Relaxed point defects in Zn2Ti3O8 (P63mc)

Each is one defect in a periodic cell, named by the atoms that it adds and removes. Nearby atoms may have rearranged, and its site needn't be the most stable one. Unless it was free, the lattice is the bulk crystal's, which may come from another functional.

Ag in place of one Ti atom (AgO48Ti17Zn12, charge -3), relaxed in r2SCAN:
78
Lattice="-8.8744 -5.1236 0 0 -10.2472 0 -5.9162 0 9.3368" pbc="T T T"
Zn -2.935 -1.722 0.005
O -7.269 -12.921 0.546
O -8.869 -10.093 0.481
O -2.959 -10.076 0.486
O -7.535 -7.781 0.481
O -1.631 -7.777 0.483
O -5.914 -4.957 0.482
O -4.587 -2.652 0.483
O -1.291 -2.673 0.492
O -5.91 -10.258 0.598
O -4.295 -7.742 0.553
O -8.864 -5.127 0.608
O -2.955 -5.138 0.606
Ti -5.917 -11.92 1.625
Ti -7.361 -9.431 1.609
Ti -4.474 -9.407 1.611
Ti -1.439 -9.426 1.617
Ti -8.854 -6.802 1.603
Ti -4.391 -4.292 1.607
Ti -1.501 -4.301 1.609
Ti -2.967 -6.795 1.658
Ti -7.432 -4.281 1.662
O -7.353 -11.088 2.541
O -4.476 -11.08 2.547
O -10.312 -5.97 2.532
O -2.945 -3.452 2.524
O -8.882 -13.724 2.562
O -10.388 -11.078 2.555
O -8.865 -8.55 2.641
O -5.923 -8.603 2.553
O -7.429 -5.972 2.555
O -4.39 -5.94 2.569
O -2.955 -8.55 2.653
O -5.899 -3.429 2.657
Zn -2.962 -1.699 3.648
Zn -8.921 -11.924 3.696
Zn -5.934 -6.845 3.651
Zn -11.837 -13.635 4.705
Zn -8.899 -8.556 4.687
Zn -5.867 -3.444 4.71
O -10.125 -12.879 5.039
O -8.694 -10.411 5.041
O -10.501 -7.564 5.094
O -7.259 -7.624 5.115
O -4.621 -7.615 5.091
O -11.815 -5.277 5.11
O -5.96 -5.326 5.096
O -7.503 -2.499 5.104
O -4.281 -2.423 5.091
O -11.969 -10.165 5.212
O -5.914 -10.234 5.255
O -8.882 -5.133 5.258
Ti -7.428 -11.072 6.231
Ti -8.926 -3.403 6.229
Ti -11.799 -8.645 6.269
Ti -5.938 -8.583 6.266
Ti -4.325 -5.954 6.263
Ti -10.321 -5.945 6.264
Ti -7.423 -5.915 6.279
Ti -4.503 -0.853 6.269
Ag -10.338 -11.101 7.02
O -13.405 -14.548 7.222
O -13.298 -9.401 7.222
O -7.372 -9.428 7.232
O -8.892 -6.734 7.228
O -10.315 -4.272 7.227
O -7.394 -4.35 7.22
O -5.844 -1.671 7.214
O -6.02 -6.868 7.305
O -11.854 -6.719 7.302
O -8.483 -12.183 7.435
O -12.251 -12.057 7.408
O -10.485 -8.969 7.427
Zn -5.935 -3.406 8.203
Zn -11.876 -13.764 8.262
Zn -8.808 -8.453 8.26
Zn -11.826 -6.85 9.246
Zn -5.897 -6.846 9.25

Ag in place of one Ti atom (AgO128Ti47Zn32, charge -1), relaxed in r2SCAN:
208
Lattice="0 -10.2472 -9.3368 0 -10.2472 9.3368 -11.8325 0 -9.3368" pbc="T T T"
O -10.393 -11.08 -16.115
Zn -11.803 -6.85 -15.031
Zn -8.859 -8.542 -14.006
O -10.196 -12.733 -13.532
O -8.875 -10.433 -13.533
O -10.484 -7.608 -13.485
O -11.748 -5.304 -13.543
O -11.819 -10.245 -13.372
O -5.933 -10.222 -13.385
Ti -8.872 -13.712 -12.373
Ti -10.402 -11.11 -12.401
Ti -7.365 -11.071 -12.379
Ti -5.928 -8.566 -12.375
Ti -11.761 -8.569 -12.264
Ti -10.292 -6.016 -12.264
O -10.329 -14.532 -11.432
O -5.931 -11.887 -11.427
O -10.337 -9.49 -11.411
O -7.363 -9.406 -11.438
O -4.492 -9.38 -11.435
O -8.779 -6.79 -11.413
O -10.315 -4.308 -11.412
O -8.875 -11.968 -11.342
O -11.495 -7.023 -11.169
Zn -5.931 -13.649 -10.387
Zn -8.859 -8.54 -10.361
Zn -2.961 -11.954 -9.36
Zn -8.877 -11.955 -9.344
Zn -11.82 -6.832 -9.256
Zn -5.916 -6.832 -9.344
O -5.922 -4.939 -8.86
O -10.518 -2.651 -8.857
O -10.202 -18.02 -8.848
O -5.924 -15.187 -8.843
O -10.511 -12.895 -8.838
O -7.243 -12.895 -8.847
O -4.595 -12.89 -8.845
O -8.873 -10.075 -8.827
O -2.959 -10.068 -8.843
O -10.173 -7.787 -8.803
O -7.544 -7.774 -8.83
O -4.283 -7.775 -8.849
O -8.881 -15.364 -8.715
O -11.824 -10.244 -8.713
O -5.921 -10.244 -8.713
O -0.004 -10.24 -8.721
O -8.879 -5.128 -8.715
Ti -10.391 -19.66 -7.706
Ti -8.874 -17.033 -7.711
Ti -10.325 -14.534 -7.697
Ti -7.435 -14.533 -7.704
Ti -4.407 -14.53 -7.716
Ti -5.917 -11.908 -7.705
Ti -0.002 -11.91 -7.72
Ti -10.385 -9.415 -7.683
Ti -7.361 -9.415 -7.69
Ti -4.474 -9.41 -7.704
Ti -1.449 -9.411 -7.702
Ti -8.874 -6.79 -7.686
Ti -2.959 -6.785 -7.701
Ti -10.319 -4.285 -7.714
Ti -7.431 -4.286 -7.715
O -10.315 -16.204 -6.768
O -7.437 -16.199 -6.772
O -4.401 -16.197 -6.776
O -8.879 -13.707 -6.764
O -2.964 -13.703 -6.77
O -10.402 -11.083 -6.753
O -7.354 -11.082 -6.759
O -4.477 -11.075 -6.767
O -1.439 -11.077 -6.771
O -5.915 -8.587 -6.765
O 0.001 -8.584 -6.768
O -4.414 -5.954 -6.797
O -10.32 -5.946 -6.764
O -7.432 -5.945 -6.769
O -8.875 -3.453 -6.78
O -8.874 -18.784 -6.673
O -5.919 -13.658 -6.669
O -2.96 -8.536 -6.664
O -5.917 -3.409 -6.683
O -8.869 -8.542 -6.645
Zn -5.912 -17.079 -5.72
Zn -8.882 -11.96 -5.703
Zn -2.956 -11.949 -5.71
Zn -5.932 -6.834 -5.715
Zn -8.867 -1.707 -5.716
Zn -0.009 -13.655 -4.668
Zn -5.921 -13.639 -4.665
Zn -5.918 -3.412 -4.678
Zn -8.904 -8.546 -4.641
Zn -2.973 -8.512 -4.645
O -3.345 -4.899 -4.268
O -7.232 -17.826 -4.198
O -4.595 -17.823 -4.191
O -5.899 -15.53 -4.194
O -0.014 -15.541 -4.181
O -10.219 -12.725 -4.17
O -7.567 -12.717 -4.183
O -4.285 -12.703 -4.185
O -1.64 -12.704 -4.188
O -8.894 -10.433 -4.176
O -2.961 -10.408 -4.176
O -1.279 -7.666 -4.209
O -10.53 -7.59 -4.178
O -7.275 -7.607 -4.171
O -4.641 -7.597 -4.225
O -6.031 -5.3 -4.206
O -7.554 -2.472 -4.177
O -4.342 -2.372 -4.208
O -2.956 -15.355 -4.054
O -8.87 -15.375 -4.035
O -5.93 -10.245 -4.05
O -8.902 -5.125 -4.044
Ti -7.413 -16.17 -3.066
Ag -1.48 -5.977 -3.115
Ti -4.418 -5.884 -3.126
Ti -3.029 -3.48 -3.126
Ti -4.399 -16.194 -3.044
Ti -1.522 -16.192 -3.037
Ti -8.895 -13.717 -3.044
Ti -2.958 -13.687 -3.038
Ti -10.411 -11.082 -3.031
Ti -7.37 -11.075 -3.034
Ti -4.482 -11.063 -3.04
Ti -1.438 -11.049 -3.048
Ti -5.927 -8.559 -3.046
Ti -7.448 -5.967 -3.025
Ti -10.333 -5.946 -3.031
Ti -4.481 -0.814 -3.026
O -2.961 -17.022 -2.102
O -7.431 -14.516 -2.108
O -4.398 -14.526 -2.107
O -1.526 -14.527 -2.099
O -5.922 -11.903 -2.105
O -0.015 -11.921 -2.111
O -10.408 -9.417 -2.095
O -7.368 -9.418 -2.101
O -4.485 -9.401 -2.108
O -1.426 -9.406 -2.079
O -8.914 -6.79 -2.093
O -3.066 -6.784 -2.145
O -7.457 -4.299 -2.084
O -4.442 -4.268 -2.094
O -1.574 -4.201 -2.141
O -5.902 -17.059 -2.007
O -0.019 -17.072 -1.996
O -8.889 -11.955 -2.001
O -2.963 -11.944 -2.006
O -5.956 -6.831 -2.014
O -2.984 -1.675 -2.014
Zn -5.919 -13.653 -1.056
Zn -2.959 -8.489 -1.079
Zn -0.04 -3.435 -1.074
Zn -2.966 -18.776 -1.047
Zn -0.007 -13.655 -1.04
Zn -8.882 -8.536 -1.05
Zn -0.003 -17.075 0.004
Zn -8.88 -11.957 -0.005
Zn -2.953 -11.948 -0.008
Zn -5.917 -6.819 -0.025
O -1.637 -18.017 0.493
O -0.005 -15.189 0.498
O -7.245 -12.894 0.481
O -4.595 -12.891 0.472
O -1.323 -12.894 0.489
O -8.879 -10.066 0.484
O -2.958 -10.055 0.472
O -7.553 -7.766 0.483
O -4.285 -7.762 0.472
O -1.64 -7.765 0.482
O -0.006 -4.937 0.49
O -1.33 -2.647 0.481
O -2.953 -15.371 0.614
O -5.922 -10.24 0.603
O -2.962 -5.113 0.617
Ti -4.401 -14.536 1.613
Ti -1.52 -14.535 1.646
Ti -5.915 -11.909 1.618
Ti -0.008 -11.91 1.636
Ti -7.36 -9.408 1.62
Ti -4.474 -9.405 1.605
Ti -1.447 -9.41 1.615
Ti -2.965 -6.781 1.622
Ti -1.522 -4.28 1.632
O -2.967 -13.687 2.541
O -4.477 -11.067 2.544
O -1.526 -16.197 2.582
O -7.354 -11.073 2.556
O -1.451 -11.067 2.556
O -5.916 -8.58 2.551
O -0.009 -8.579 2.568
O -1.522 -5.95 2.562
O -0.008 -13.659 2.677
O -2.965 -8.531 2.655
O -0.005 -3.408 2.664
Zn -2.975 -11.927 3.621
Zn -0.007 -6.829 3.633
Zn -0.036 -13.66 4.7
Zn -2.966 -8.515 4.661
O -1.662 -12.674 5.111
O -2.969 -10.389 5.16
O -1.333 -7.584 5.156
O -0.012 -10.239 5.29
Ti -1.474 -11.083 6.292
Ti -0.017 -8.583 6.304
O -0.024 -11.912 7.231
O -1.452 -9.409 7.24

Ag in place of one Ti atom (AgO128Ti47Zn32, charge +1), relaxed in r2SCAN:
208
Lattice="0 -10.2472 -9.3368 0 -10.2472 9.3368 -11.8325 0 -9.3368" pbc="T T T"
O -10.396 -11.081 -16.111
Zn -11.822 -6.842 -15.08
Zn -8.873 -8.537 -14.012
O -11.812 -5.285 -13.567
O -10.204 -12.721 -13.523
O -8.883 -10.424 -13.519
O -10.512 -7.594 -13.505
O -11.827 -10.243 -13.39
O -5.924 -10.237 -13.396
Ti -8.873 -13.71 -12.374
Ti -10.391 -11.116 -12.388
Ti -7.368 -11.074 -12.382
Ti -11.791 -8.623 -12.352
Ti -5.927 -8.57 -12.382
Ti -10.261 -5.973 -12.355
O -5.923 -11.904 -11.451
O -10.319 -14.536 -11.442
O -10.386 -9.43 -11.428
O -7.362 -9.411 -11.446
O -4.486 -9.409 -11.438
O -8.859 -6.786 -11.433
O -10.319 -4.302 -11.445
O -8.879 -11.958 -11.341
O -11.809 -6.846 -11.325
Zn -5.936 -13.648 -10.378
Zn -8.858 -8.545 -10.368
Zn -11.819 -3.406 -10.371
Zn -8.878 -11.957 -9.333
Zn -2.966 -11.955 -9.325
Zn -5.918 -6.832 -9.333
O -5.924 -15.188 -8.852
O -10.514 -12.897 -8.852
O -7.245 -12.897 -8.852
O -4.601 -12.897 -8.854
O -2.964 -10.067 -8.85
O -10.202 -7.774 -8.862
O -4.286 -7.775 -8.853
O -5.922 -4.943 -8.853
O -10.514 -2.651 -8.858
O -10.204 -18.021 -8.848
O -8.878 -10.068 -8.849
O -7.554 -7.774 -8.85
O -8.881 -15.369 -8.718
O -5.924 -10.245 -8.72
O -0.005 -10.242 -8.72
O -8.88 -5.121 -8.723
Ti -10.393 -19.662 -7.71
Ti -8.877 -17.034 -7.71
Ti -10.323 -14.534 -7.712
Ti -7.436 -14.535 -7.704
Ti -4.408 -14.536 -7.715
Ti -5.922 -11.91 -7.707
Ti -0.003 -11.91 -7.709
Ti -10.393 -9.416 -7.709
Ti -7.365 -9.415 -7.703
Ti -4.481 -9.413 -7.711
Ti -1.452 -9.415 -7.713
Ti -8.876 -6.786 -7.711
Ti -2.964 -6.787 -7.709
Ti -10.321 -4.289 -7.705
Ti -7.436 -4.29 -7.715
O -10.317 -16.199 -6.766
O -7.437 -16.202 -6.774
O -4.405 -16.203 -6.778
O -8.88 -13.705 -6.773
O -2.963 -13.704 -6.778
O -10.398 -11.077 -6.774
O -7.362 -11.078 -6.769
O -4.48 -11.078 -6.774
O -1.447 -11.083 -6.779
O -5.922 -8.585 -6.771
O -0.007 -8.588 -6.766
O -10.321 -5.956 -6.777
O -7.439 -5.953 -6.774
O -4.404 -5.953 -6.773
O -8.879 -3.458 -6.776
O -8.88 -18.785 -6.671
O -5.921 -13.66 -6.671
O -8.882 -8.535 -6.673
O -2.966 -8.538 -6.669
O -5.922 -3.412 -6.674
Zn -5.917 -17.082 -5.724
Zn -8.882 -11.957 -5.719
Zn -2.962 -11.957 -5.72
Zn -5.924 -6.836 -5.726
Zn -8.874 -1.708 -5.725
Zn -0.009 -13.658 -4.675
Zn -5.918 -13.648 -4.672
Zn -8.882 -8.536 -4.671
Zn -3.002 -8.531 -4.667
Zn -5.933 -3.4 -4.678
O -7.244 -17.834 -4.184
O -4.599 -17.836 -4.185
O -5.917 -15.54 -4.185
O -0.004 -15.545 -4.185
O -10.208 -12.719 -4.182
O -7.56 -12.718 -4.183
O -4.284 -12.711 -4.184
O -1.639 -12.71 -4.185
O -8.884 -10.425 -4.182
O -2.963 -10.417 -4.181
O -10.515 -7.592 -4.181
O -7.25 -7.588 -4.181
O -4.619 -7.586 -4.188
O -1.329 -7.625 -4.23
O -5.916 -5.292 -4.183
O -7.563 -2.467 -4.186
O -4.289 -2.475 -4.185
O -8.875 -15.376 -4.054
O -2.961 -15.366 -4.058
O -5.924 -10.243 -4.055
O -8.882 -5.123 -4.057
O -2.966 -5.119 -4.072
Ti -7.4 -16.181 -3.051
Ag -1.485 -5.977 -3.063
Ti -4.393 -16.202 -3.042
Ti -1.519 -16.198 -3.043
Ti -8.883 -13.696 -3.042
Ti -2.963 -13.703 -3.041
Ti -10.397 -11.073 -3.039
Ti -7.369 -11.078 -3.043
Ti -4.482 -11.08 -3.04
Ti -1.455 -11.079 -3.043
Ti -5.929 -8.587 -3.045
Ti -7.462 -5.965 -3.043
Ti -10.336 -5.95 -3.043
Ti -4.46 -5.944 -3.032
Ti -2.997 -3.414 -3.032
Ti -4.486 -0.804 -3.043
O -2.961 -17.031 -2.106
O -7.438 -14.532 -2.107
O -4.401 -14.536 -2.107
O -1.522 -14.535 -2.108
O -5.924 -11.907 -2.108
O -0.007 -11.913 -2.11
O -10.401 -9.414 -2.102
O -7.368 -9.414 -2.106
O -4.483 -9.41 -2.107
O -1.435 -9.41 -2.107
O -8.885 -6.784 -2.103
O -3.017 -6.802 -2.063
O -7.441 -4.296 -2.107
O -4.422 -4.278 -2.114
O -1.535 -4.235 -2.062
O -5.918 -17.072 -2.005
O -0.006 -17.074 -2.002
O -8.884 -11.957 -2.005
O -2.961 -11.949 -2.006
O -5.921 -6.825 -2.001
O -2.969 -1.71 -2.002
Zn -2.963 -18.779 -1.043
Zn -5.917 -13.657 -1.047
Zn -0.005 -13.66 -1.044
Zn -2.96 -8.557 -1.035
Zn -8.884 -8.535 -1.043
Zn -0.005 -17.079 0.005
Zn -8.876 -11.956 0.001
Zn -2.961 -11.958 0.001
Zn -5.924 -6.83 0.013
Zn -0.012 -6.826 0.034
O -1.64 -18.023 0.487
O -0.004 -15.191 0.488
O -7.243 -12.898 0.481
O -4.597 -12.897 0.483
O -1.327 -12.898 0.483
O -8.881 -10.068 0.486
O -2.962 -10.067 0.48
O -7.56 -7.773 0.484
O -4.286 -7.775 0.475
O -1.643 -7.778 0.484
O -0.002 -4.938 0.486
O -1.327 -2.651 0.475
O -2.964 -15.37 0.615
O -5.922 -10.245 0.612
O -0.005 -10.245 0.614
O -2.965 -5.12 0.614
Ti -4.406 -14.537 1.624
Ti -1.521 -14.538 1.627
Ti -5.921 -11.912 1.621
Ti -0.006 -11.91 1.622
Ti -7.364 -9.415 1.624
Ti -4.478 -9.416 1.628
Ti -1.447 -9.413 1.63
Ti -2.965 -6.786 1.624
Ti -1.522 -4.289 1.627
O -1.521 -16.203 2.559
O -2.965 -13.707 2.563
O -7.359 -11.077 2.561
O -4.48 -11.078 2.561
O -1.446 -11.076 2.562
O -5.921 -8.583 2.558
O -0.004 -8.58 2.559
O -1.519 -5.956 2.556
O -0.007 -13.659 2.666
O -2.966 -8.537 2.662
O -0.006 -3.411 2.663
Zn -2.959 -11.953 3.611
Zn -0.003 -6.834 3.618
Zn -0.025 -13.629 4.665
Zn -2.962 -8.529 4.664
O -1.655 -12.703 5.148
O -2.972 -10.419 5.156
O -1.327 -7.589 5.152
O -0.008 -10.242 5.283
Ti -1.448 -11.065 6.289
Ti -0.006 -8.573 6.297
O -0.012 -11.91 7.227
O -1.449 -9.41 7.231

Ag in place of one Ti atom (AgO128Ti47Zn32, charge -2, atomic moments summing to 0.9 μB), relaxed in r2SCAN:
208
Lattice="0 -10.2472 -9.3368 0 -10.2472 9.3368 -11.8325 0 -9.3368" pbc="T T T"
O -10.387 -11.076 -16.117
O -11.824 -8.576 -16.131
Zn -11.817 -6.839 -15.025
Zn -8.845 -8.55 -14.01
O -11.654 -5.292 -13.6
O -10.186 -12.736 -13.538
O -8.866 -10.441 -13.542
O -10.465 -7.618 -13.511
O -11.824 -10.273 -13.384
O -5.932 -10.223 -13.393
Ti -8.87 -13.71 -12.388
Ti -10.399 -11.087 -12.389
Ti -7.359 -11.075 -12.386
Ti -5.926 -8.574 -12.376
Ti -11.809 -8.549 -12.336
Ti -10.334 -5.992 -12.336
O -10.323 -14.534 -11.439
O -5.927 -11.887 -11.431
O -10.34 -9.49 -11.434
O -7.363 -9.409 -11.442
O -4.489 -9.381 -11.445
O -8.784 -6.789 -11.433
O -10.312 -4.299 -11.423
O -8.868 -11.972 -11.348
O -11.485 -7.031 -11.197
Zn -5.925 -13.654 -10.396
Zn -8.887 -8.528 -10.397
Zn -8.872 -11.956 -9.355
Zn -2.958 -11.958 -9.367
Zn -5.915 -6.834 -9.352
Zn -11.829 -17.079 -9.345
Zn -11.827 -6.834 -9.291
O -10.194 -18.023 -8.864
O -10.506 -12.896 -8.85
O -7.238 -12.898 -8.855
O -4.281 -7.776 -8.86
O -5.919 -4.943 -8.863
O -10.515 -2.651 -8.857
O -5.919 -15.193 -8.844
O -4.589 -12.892 -8.845
O -8.874 -10.074 -8.84
O -2.955 -10.069 -8.85
O -10.179 -7.787 -8.813
O -7.547 -7.775 -8.845
O -8.873 -15.365 -8.728
O -11.825 -10.244 -8.72
O -5.916 -10.247 -8.724
O -0.002 -10.249 -8.726
O -8.877 -5.127 -8.721
Ti -10.388 -19.661 -7.716
Ti -8.871 -17.036 -7.722
Ti -10.321 -14.539 -7.708
Ti -7.431 -14.536 -7.713
Ti -4.403 -14.533 -7.715
Ti -5.913 -11.91 -7.711
Ti -0.003 -11.909 -7.708
Ti -10.383 -9.416 -7.698
Ti -7.359 -9.415 -7.709
Ti -4.47 -9.41 -7.713
Ti -1.444 -9.408 -7.711
Ti -8.872 -6.793 -7.701
Ti -2.957 -6.786 -7.711
Ti -10.318 -4.29 -7.716
Ti -7.428 -4.29 -7.714
O -10.314 -16.21 -6.794
O -7.436 -16.202 -6.78
O -4.398 -16.196 -6.772
O -8.877 -13.71 -6.775
O -2.963 -13.707 -6.767
O -10.397 -11.085 -6.766
O -7.354 -11.081 -6.773
O -4.475 -11.075 -6.773
O -1.435 -11.067 -6.765
O -5.915 -8.584 -6.78
O -10.313 -5.95 -6.769
O -7.429 -5.952 -6.779
O -4.409 -5.957 -6.803
O -8.872 -3.457 -6.783
O -8.87 -18.787 -6.684
O -5.919 -13.658 -6.674
O -8.867 -8.545 -6.659
O -2.961 -8.536 -6.679
O -11.83 -3.412 -6.671
O -5.913 -3.415 -6.684
Zn -5.913 -17.077 -5.716
Zn -8.877 -11.961 -5.709
Zn -2.954 -11.951 -5.711
Zn -5.925 -6.833 -5.707
Zn -8.866 -1.711 -5.712
Zn -0.001 -13.655 -4.663
Zn -5.923 -13.649 -4.666
Zn -8.902 -8.543 -4.651
Zn -2.965 -8.52 -4.653
Zn -5.89 -3.434 -4.666
O -1.243 -7.753 -4.262
O -7.224 -17.829 -4.204
O -4.591 -17.827 -4.195
O -5.893 -15.534 -4.196
O -0.013 -15.542 -4.187
O -10.212 -12.713 -4.177
O -7.563 -12.715 -4.195
O -4.284 -12.716 -4.191
O -1.639 -12.714 -4.193
O -8.885 -10.429 -4.189
O -2.967 -10.422 -4.18
O -10.528 -7.588 -4.192
O -7.272 -7.616 -4.183
O -4.634 -7.613 -4.227
O -6.028 -5.315 -4.215
O -3.309 -4.921 -4.234
O -7.538 -2.48 -4.181
O -4.331 -2.371 -4.214
O -2.955 -15.359 -4.058
O -5.928 -10.252 -4.06
O -8.9 -5.125 -4.056
O -8.848 -15.36 -4.048
Ti -7.433 -16.185 -3.052
Ti -4.405 -16.196 -3.051
Ti -5.923 -8.562 -3.05
Ti -4.379 -5.913 -3.084
Ti -2.989 -3.499 -3.081
Ti -1.52 -16.195 -3.044
Ti -8.891 -13.72 -3.045
Ti -2.957 -13.693 -3.044
Ti -10.405 -11.078 -3.046
Ti -7.367 -11.079 -3.045
Ti -4.483 -11.071 -3.05
Ti -1.433 -11.059 -3.047
Ti -7.431 -5.962 -3.041
Ag -1.48 -5.975 -3.038
Ti -10.322 -5.947 -3.039
Ti -4.475 -0.829 -3.041
O -2.957 -17.026 -2.11
O -7.43 -14.517 -2.105
O -4.395 -14.532 -2.108
O -1.523 -14.532 -2.103
O -5.924 -11.913 -2.114
O -0.012 -11.925 -2.109
O -10.399 -9.409 -2.108
O -7.367 -9.426 -2.109
O -4.499 -9.427 -2.103
O -1.431 -9.417 -2.088
O -8.913 -6.794 -2.108
O -3.182 -6.833 -2.055
O -7.455 -4.302 -2.093
O -4.445 -4.267 -2.086
O -1.59 -4.073 -2.053
O -5.897 -17.063 -2.009
O -0.015 -17.073 -2.005
O -2.966 -11.955 -2.008
O -8.883 -11.949 -2.008
O -5.984 -6.848 -2.013
O -2.984 -1.642 -2.013
Zn -2.963 -18.781 -1.061
Zn -5.917 -13.657 -1.061
Zn 0 -13.659 -1.053
Zn -8.874 -8.536 -1.063
Zn -2.974 -8.528 -1.068
Zn -0.015 -3.404 -1.064
Zn -8.876 -11.959 -0.015
Zn -2.954 -11.95 -0.014
Zn -5.911 -6.823 -0.031
O -1.635 -18.018 0.481
O -0.002 -15.191 0.485
O -7.242 -12.897 0.481
O -4.594 -12.894 0.47
O -1.322 -12.896 0.479
O -8.874 -10.07 0.476
O -2.96 -10.059 0.474
O -7.546 -7.774 0.478
O -4.295 -7.771 0.502
O -1.637 -7.768 0.488
O -0.005 -4.944 0.495
O -1.331 -2.637 0.508
O -2.954 -15.371 0.603
O -5.916 -10.244 0.606
O -2.959 -5.117 0.619
Ti -4.4 -14.538 1.61
Ti -1.517 -14.536 1.631
Ti -5.913 -11.913 1.621
Ti -0.004 -11.914 1.627
Ti -7.359 -9.413 1.614
Ti -4.476 -9.408 1.622
Ti -1.443 -9.412 1.618
Ti -2.962 -6.785 1.622
Ti -1.518 -4.283 1.63
O -2.962 -13.693 2.535
O -4.475 -11.077 2.55
O -1.448 -11.075 2.55
O -1.525 -16.197 2.566
O -7.355 -11.08 2.551
O -5.921 -8.589 2.562
O -0.004 -8.585 2.566
O -1.522 -5.952 2.566
O -0.004 -13.659 2.66
O -2.959 -8.537 2.659
Zn -2.971 -11.945 3.632
Zn -0.002 -6.83 3.626
Zn -0.026 -13.663 4.691
Zn -2.962 -8.517 4.666
O -1.645 -12.672 5.11
O -1.329 -7.583 5.148
O -2.96 -10.388 5.151
O -0.006 -10.234 5.278
Ti -1.469 -11.086 6.287
Ti -0.012 -8.583 6.295
O -0.009 -11.885 7.233
O -1.444 -9.402 7.231
